Relaxed surfaces of NaMgF3 (Pnma)

Miller indices refer to the conventional cell with roughly a = 5.5 Å, b = 7.7 Å, c = 5.3 Å. A slab's termination, or an adsorbate's site, needn't be the most stable one. Unless it was free, the lattice is the bulk crystal's, which may come from another functional.

A (010) slab (24 F, 8 Mg and 8 Na atoms), relaxed in r2SCAN with the first 14 atoms held:
40
Lattice="5.3187 0 0 0 5.4836 0 0 0 28.5392" pbc="T T F"
Mg 0 0 11.601
Mg 2.659 2.742 11.601
F 1.069 1.623 11.981
F 1.59 4.365 11.981
Na 2.585 0.287 13.507
F 3.165 2.572 13.507
Na 0.075 3.029 13.507
F 4.813 5.313 13.507
F 1.069 1.623 15.033
F 1.59 4.365 15.033
Mg 0 0 15.412
Mg 2.659 2.742 15.412
F 3.729 1.119 15.792
F 4.249 3.861 15.792
F 1.159 1.52 7.385
F 1.501 4.262 7.385
Mg 2.583 2.727 7.822
Mg 0.076 5.468 7.822
F 3.854 1.233 8.054
F 4.125 3.975 8.054
Na 5.216 2.5 9.598
Na 2.762 5.242 9.598
F 0.513 0.15 9.703
F 2.147 2.892 9.703
F 3.73 1.118 11.193
F 4.249 3.86 11.193
F 0.501 0.172 17.318
Na 5.247 2.45 17.309
F 2.158 2.914 17.318
Na 2.731 5.192 17.309
F 3.708 1.102 18.848
F 4.27 3.844 18.848
Mg 0.012 0.01 19.234
Mg 2.648 2.752 19.234
F 1.03 1.663 19.58
F 1.629 4.405 19.58
Na 2.748 0.329 20.957
Na 5.231 3.071 20.957
F 3.086 2.548 21.12
F 4.892 5.29 21.12

A (001) slab (24 F, 8 Mg and 8 Na atoms), relaxed in r2SCAN:
40
Lattice="5.4836 0 0 0 7.6227 0 0 0 24.9371" pbc="T T F"
F 4.494 0.07 7.587
F 4.494 3.741 7.587
F 2.498 5.717 7.931
Na 0.065 5.717 8.087
Na 0.068 1.906 8.329
F 2.492 1.906 8.525
Mg 2.861 3.876 8.529
Mg 2.861 7.558 8.529
F 1.124 4.069 9.477
F 1.124 7.365 9.477
F 3.769 4.131 10.205
F 3.769 7.303 10.205
F 5.278 1.906 10.622
Mg 0.011 0.006 11.108
Mg 0.011 3.805 11.108
Na 3.013 1.906 11.206
Na 2.461 5.717 11.16
F 0.195 5.717 11.569
F 1.646 0.364 12.184
F 1.646 3.448 12.184
F 4.388 0.364 12.753
F 4.388 3.448 12.753
F 2.936 5.717 13.368
Na 0.271 1.906 13.731
Mg 2.753 0.006 13.83
Mg 2.753 3.805 13.83
Na 5.203 5.717 13.777
F 2.537 1.906 14.315
F 1.027 4.131 14.732
F 1.027 7.303 14.732
F 3.866 4.069 15.46
F 3.866 7.365 15.46
F 5.234 1.906 16.412
Mg 0.119 3.876 16.408
Mg 0.119 7.558 16.408
Na 2.81 1.906 16.608
Na 2.807 5.717 16.85
F 5.24 5.717 17.006
F 1.752 0.07 17.35
F 1.752 3.741 17.35

A (101) slab (36 F, 12 Mg and 12 Na atoms), relaxed in r2SCAN with the first 20 atoms held:
60
Lattice="7.6227 0 0 0 7.6393 0 0 0 25.0999" pbc="T T F"
Na 5.717 5.592 11.228
Na 5.717 1.877 11.335
F 4.191 3.89 11.493
F 7.243 3.89 11.493
F 0.38 6.986 11.47
F 3.432 6.986 11.47
Na 1.906 1.36 11.628
Na 1.906 5.284 11.735
F 1.906 3.24 12.909
F 4.191 1.56 13.028
F 7.243 1.56 13.028
F 5.717 6.815 13.146
Mg 0 3.47 13.391
Mg 3.811 3.47 13.391
Mg 0 7.29 13.391
Mg 3.811 7.29 13.391
F 1.906 0.124 13.635
F 0.38 5.38 13.753
F 3.432 5.38 13.753
F 5.717 3.7 13.872
Na 5.717 1.787 7.61
F 4.181 0.155 7.663
F 7.253 0.155 7.663
F 0.353 3.323 7.67
F 3.458 3.323 7.67
Na 5.717 6.146 7.709
Na 1.906 1.632 7.908
Na 1.906 5.076 7.885
F 1.906 7.124 9.032
F 4.183 5.493 9.215
F 7.251 5.493 9.215
F 5.717 3.111 9.368
Mg -0.001 3.573 9.571
Mg 3.812 3.573 9.571
Mg 0.029 7.408 9.553
Mg 3.782 7.408 9.553
F 0.392 1.664 9.938
F 3.42 1.664 9.938
F 1.906 4.039 9.869
F 5.717 7.63 10.007
Na 5.717 1.696 15.1
F 0.365 3.026 15.269
F 3.447 3.026 15.269
Na 5.717 5.52 15.268
F 4.193 7.59 15.304
F 7.241 7.59 15.304
Na 1.906 5.168 15.543
Na 1.906 1.356 15.61
F 3.97 5.29 16.901
F 7.464 5.29 16.901
F 5.717 3.175 17.011
F 1.906 7.053 16.951
Mg 0.026 3.341 17.146
Mg 3.785 3.341 17.146
Mg 3.879 7.242 17.182
Mg 7.555 7.242 17.182
F 1.906 3.673 17.503
F 0.227 1.468 17.561
F 3.584 1.468 17.561
F 5.717 7.227 17.728

A (100) slab (24 F, 8 Mg and 8 Na atoms), relaxed in r2SCAN:
40
Lattice="5.3187 0 0 0 7.6227 0 0 0 25.283" pbc="T T F"
F 1.652 3.92 7.592
F 1.652 7.514 7.592
Na 2.495 1.906 8.242
F 4.855 5.717 8.278
Na 2.628 5.717 8.468
F 0.199 1.906 8.628
Mg 0.083 3.88 8.632
Mg 0.083 7.554 8.632
F 3.689 0.285 9.539
F 3.689 3.527 9.539
F 1.009 4.15 10.292
F 1.009 7.284 10.292
Na 5.293 1.906 11.014
F 3.184 5.717 11.113
Mg 2.702 3.836 11.243
Mg 2.702 7.598 11.243
F 2.247 1.906 11.358
Na 0.083 5.717 11.651
F 4.308 0.346 12.354
F 4.308 3.465 12.354
F 1.648 4.158 12.929
F 1.648 7.276 12.929
Na 2.743 1.906 13.632
F 4.907 5.717 13.925
Mg 0.043 0.025 14.04
Mg 0.043 3.786 14.04
F 0.525 1.906 14.17
Na 2.634 5.717 14.269
F 3.669 0.339 14.991
F 3.669 3.473 14.991
F 1.03 4.096 15.744
F 1.03 7.338 15.744
Mg 2.743 0.069 16.65
Mg 2.743 3.743 16.65
F 2.858 5.717 16.655
Na 5.287 1.906 16.815
F 2.196 1.906 17.005
Na 5.154 5.717 17.041
F 4.311 0.109 17.69
F 4.311 3.702 17.69
